Relaxed structures: BeCu2SnTe4

A uniaxial stress strained BeCu2SnTe4 along [100]. Positive strain is tensile. The atoms and the rest of the lattice relaxed, so that the only stress is the imposed one.

BeCu2SnTe4 (I-4), relaxed in PBEsol+D3(BJ) (GPAW):
{"group": "I-4", "cell": {"a": 5.893, "c": 11.686}, "sites": [["Be", "2b", 0, 0, 0.5], ["Cu", "2a", 0, 0, 0], ["Cu", "2d", 0, 0.5, 0.75], ["Sn", "2c", 0, 0.5, 0.25], ["Te", "8g", 0.2233, 0.2608, 0.6124]]}

BeCu2SnTe4 (I-4), relaxed in SCAN+rVV10 (VASP):
{"group": "I-4", "cell": {"a": 5.974, "c": 11.843}, "sites": [["Be", "2b", 0, 0, 0.5], ["Cu", "2a", 0, 0, 0], ["Cu", "2d", 0, 0.5, 0.75], ["Sn", "2c", 0, 0.5, 0.25], ["Te", "8g", 0.2242, 0.2619, 0.613]]}

BeCu2SnTe4 (I-4), relaxed in HISS (our DFT code):
{"group": "I-4", "cell": {"a": 6.022, "c": 11.883}, "sites": [["Be", "2b", 0, 0, 0.5], ["Cu", "2a", 0, 0, 0], ["Cu", "2d", 0, 0.5, 0.75], ["Sn", "2c", 0, 0.5, 0.25], ["Te", "8g", 0.2276, 0.2514, 0.6144]]}

BeCu2SnTe4 (I-4), -0.8% uniaxial strain along [100], relaxed in r2SCAN (our DFT code):
{"group": "C2", "cell": {"a": 8.494, "b": 11.973, "c": 5.974, "beta": 134.69}, "sites": [["Be", "2a", 0, 0.5, 0], ["Cu", "2a", 0, 0.0001, 0], ["Cu", "2b", 0, 0.2499, 0.5], ["Sn", "2b", 0, 0.7501, 0.5], ["Te", "4c", 0.2256, 0.3864, 0.9665], ["Te", "4c", 0.2417, 0.1135, 0.5166]]}

BeCu2SnTe4 (I-4), -0.8% uniaxial strain along [100], relaxed in PBEsol (our DFT code):
{"group": "C2", "cell": {"a": 8.415, "b": 11.883, "c": 5.918, "beta": 134.68}, "sites": [["Be", "2a", 0, 0.5, 0], ["Cu", "2a", 0, 0.0001, 0], ["Cu", "2b", 0, 0.2499, 0.5], ["Sn", "2b", 0, 0.7501, 0.5], ["Te", "4c", 0.2236, 0.3874, 0.9618], ["Te", "4c", 0.2391, 0.1125, 0.516]]}

BeCu2SnTe4 (I-4), -0.8% uniaxial strain along [100], relaxed in HSE06 (our DFT code):
{"group": "C2", "cell": {"a": 8.518, "b": 11.957, "c": 5.991, "beta": 134.69}, "sites": [["Be", "2a", 0, 0.4999, 0], ["Cu", "2a", 0, 0.0002, 0], ["Cu", "2b", 0, 0.2498, 0.5], ["Sn", "2b", 0, 0.7502, 0.5], ["Te", "4c", 0.2263, 0.3862, 0.9729], ["Te", "4c", 0.2475, 0.1137, 0.5216]]}

BeCu2SnTe4 (I-4), -0.8% uniaxial strain along [100], relaxed in HISS (our DFT code):
{"group": "C2", "cell": {"a": 8.494, "b": 11.916, "c": 5.974, "beta": 134.69}, "sites": [["Be", "2a", 0, 0.4999, 0], ["Cu", "2a", 0, 0.0002, 0], ["Cu", "2b", 0, 0.2498, 0.5], ["Sn", "2b", 0, 0.7502, 0.5], ["Te", "4c", 0.2278, 0.3855, 0.9757], ["Te", "4c", 0.2488, 0.1144, 0.5216]]}

BeCu2SnTe4 (I-4), -1.6% uniaxial strain along [100], relaxed in r2SCAN (our DFT code):
{"group": "C2", "cell": {"a": 8.473, "b": 12.007, "c": 5.926, "beta": 134.37}, "sites": [["Be", "2a", 0, 0.4999, 0], ["Cu", "2a", 0, 0.0002, 0], ["Cu", "2b", 0, 0.2497, 0.5], ["Sn", "2b", 0, 0.7503, 0.5], ["Te", "4c", 0.2257, 0.3864, 0.9662], ["Te", "4c", 0.242, 0.1135, 0.5172]]}

BeCu2SnTe4 (I-4), -1.6% uniaxial strain along [100], relaxed in PBEsol (our DFT code):
{"group": "C2", "cell": {"a": 8.395, "b": 11.916, "c": 5.87, "beta": 134.36}, "sites": [["Be", "2a", 0, 0.5, 0], ["Cu", "2a", 0, 0.0002, 0], ["Cu", "2b", 0, 0.2497, 0.5], ["Sn", "2b", 0, 0.7502, 0.5], ["Te", "4c", 0.2238, 0.3874, 0.9616], ["Te", "4c", 0.2394, 0.1126, 0.5166]]}

BeCu2SnTe4 (I-4), -1.6% uniaxial strain along [100], relaxed in HSE06 (our DFT code):
{"group": "C2", "cell": {"a": 8.495, "b": 11.991, "c": 5.942, "beta": 134.37}, "sites": [["Be", "2a", 0, 0.4998, 0], ["Cu", "2a", 0, 0.0004, 0], ["Cu", "2b", 0, 0.2496, 0.5], ["Sn", "2b", 0, 0.7503, 0.5], ["Te", "4c", 0.2265, 0.3862, 0.9724], ["Te", "4c", 0.2477, 0.1137, 0.5222]]}

BeCu2SnTe4 (I-4), -1.6% uniaxial strain along [100], relaxed in HISS (our DFT code):
{"group": "C2", "cell": {"a": 8.471, "b": 11.95, "c": 5.926, "beta": 134.38}, "sites": [["Be", "2a", 0, 0.4998, 0], ["Cu", "2a", 0, 0.0004, 0], ["Cu", "2b", 0, 0.2496, 0.5], ["Sn", "2b", 0, 0.7503, 0.5], ["Te", "4c", 0.2279, 0.3855, 0.9752], ["Te", "4c", 0.2491, 0.1144, 0.5222]]}

BeCu2SnTe4 (I-4), -2.4% uniaxial strain along [100], relaxed in r2SCAN (our DFT code):
{"group": "C2", "cell": {"a": 8.451, "b": 12.042, "c": 5.878, "beta": 134.05}, "sites": [["Be", "2a", 0, 0.4999, 0], ["Cu", "2a", 0, 0.0004, 0], ["Cu", "2b", 0, 0.2496, 0.5], ["Sn", "2b", 0, 0.7504, 0.5], ["Te", "4c", 0.2259, 0.3863, 0.9659], ["Te", "4c", 0.2423, 0.1135, 0.5178]]}

BeCu2SnTe4 (I-4), -2.4% uniaxial strain along [100], relaxed in PBEsol (our DFT code):
{"group": "C2", "cell": {"a": 8.375, "b": 11.95, "c": 5.822, "beta": 134.03}, "sites": [["Be", "2a", 0, 0.5, 0], ["Cu", "2a", 0, 0.0002, 0], ["Cu", "2b", 0, 0.2496, 0.5], ["Sn", "2b", 0, 0.7504, 0.5], ["Te", "4c", 0.224, 0.3873, 0.9614], ["Te", "4c", 0.2397, 0.1126, 0.5173]]}

BeCu2SnTe4 (I-4), -2.4% uniaxial strain along [100], relaxed in PBEsol+D3(BJ) (GPAW):
{"group": "C2", "cell": {"a": 8.274, "b": 11.793, "c": 5.752, "beta": 134.03}, "sites": [["Be", "2a", 0, 0.4999, 0], ["Cu", "2a", 0, 0.0003, 0], ["Cu", "2b", 0, 0.2496, 0.5], ["Sn", "2b", 0, 0.7504, 0.5], ["Te", "4c", 0.2237, 0.3874, 0.9614], ["Te", "4c", 0.2401, 0.1125, 0.5178]]}

BeCu2SnTe4 (I-4), -2.4% uniaxial strain along [100], relaxed in SCAN+rVV10 (VASP):
{"group": "C2", "cell": {"a": 8.39, "b": 11.946, "c": 5.831, "beta": 134.03}, "sites": [["Be", "2a", 0, 0.5001, 0], ["Cu", "2a", 0, 0, 0], ["Cu", "2b", 0, 0.249, 0.5], ["Sn", "2b", 0, 0.7508, 0.5], ["Te", "4c", 0.2242, 0.3869, 0.9604], ["Te", "4c", 0.2391, 0.1131, 0.5156]]}

BeCu2SnTe4 (I-4), -2.4% uniaxial strain along [100], relaxed in HSE06 (our DFT code):
{"group": "C2", "cell": {"a": 8.473, "b": 12.026, "c": 5.894, "beta": 134.05}, "sites": [["Be", "2a", 0, 0.4997, 0], ["Cu", "2a", 0, 0.0006, 0], ["Cu", "2b", 0, 0.2495, 0.5], ["Sn", "2b", 0, 0.7505, 0.5], ["Te", "4c", 0.2266, 0.3861, 0.9719], ["Te", "4c", 0.248, 0.1137, 0.5229]]}

BeCu2SnTe4 (I-4), -2.4% uniaxial strain along [100], relaxed in HISS (our DFT code):
{"group": "C2", "cell": {"a": 8.449, "b": 11.984, "c": 5.878, "beta": 134.06}, "sites": [["Be", "2a", 0, 0.4997, 0], ["Cu", "2a", 0, 0.0006, 0], ["Cu", "2b", 0, 0.2494, 0.5], ["Sn", "2b", 0, 0.7505, 0.5], ["Te", "4c", 0.2281, 0.3854, 0.9747], ["Te", "4c", 0.2494, 0.1144, 0.5228]]}

BeCu2SnTe4 (I-4), -2.4% uniaxial strain along [100], other dimensions held, relaxed in r2SCAN (our DFT code):
{"group": "C2", "cell": {"a": 8.415, "b": 11.939, "c": 5.878, "beta": 134.3}, "sites": [["Be", "2a", 0, 0.4999, 0], ["Cu", "2a", 0, 0.0003, 0], ["Cu", "2b", 0, 0.2497, 0.5], ["Sn", "2b", 0, 0.7503, 0.5], ["Te", "4c", 0.2253, 0.3866, 0.9655], ["Te", "4c", 0.2419, 0.1134, 0.5176]]}

BeCu2SnTe4 (I-4), -2.4% uniaxial strain along [100], other dimensions held, relaxed in PBEsol (our DFT code):
{"group": "C2", "cell": {"a": 8.336, "b": 11.85, "c": 5.822, "beta": 134.3}, "sites": [["Be", "2a", 0, 0.5, 0], ["Cu", "2a", 0, 0.0002, 0], ["Cu", "2b", 0, 0.2497, 0.5], ["Sn", "2b", 0, 0.7503, 0.5], ["Te", "4c", 0.2234, 0.3875, 0.9611], ["Te", "4c", 0.2395, 0.1124, 0.5172]]}

BeCu2SnTe4 (I-4), -2.4% uniaxial strain along [100], other dimensions held, relaxed in HSE06 (our DFT code):
{"group": "C2", "cell": {"a": 8.439, "b": 11.926, "c": 5.894, "beta": 134.3}, "sites": [["Be", "2a", 0, 0.4998, 0], ["Cu", "2a", 0, 0.0004, 0], ["Cu", "2b", 0, 0.2496, 0.5], ["Sn", "2b", 0, 0.7504, 0.5], ["Te", "4c", 0.226, 0.3864, 0.9713], ["Te", "4c", 0.2473, 0.1136, 0.5224]]}

BeCu2SnTe4 (I-4), -2.4% uniaxial strain along [100], other dimensions held, relaxed in HISS (our DFT code):
{"group": "C2", "cell": {"a": 8.415, "b": 11.882, "c": 5.878, "beta": 134.3}, "sites": [["Be", "2a", 0, 0.4998, 0], ["Cu", "2a", 0, 0.0004, 0], ["Cu", "2b", 0, 0.2496, 0.5], ["Sn", "2b", 0, 0.7504, 0.5], ["Te", "4c", 0.2274, 0.3857, 0.9739], ["Te", "4c", 0.2486, 0.1142, 0.5223]]}
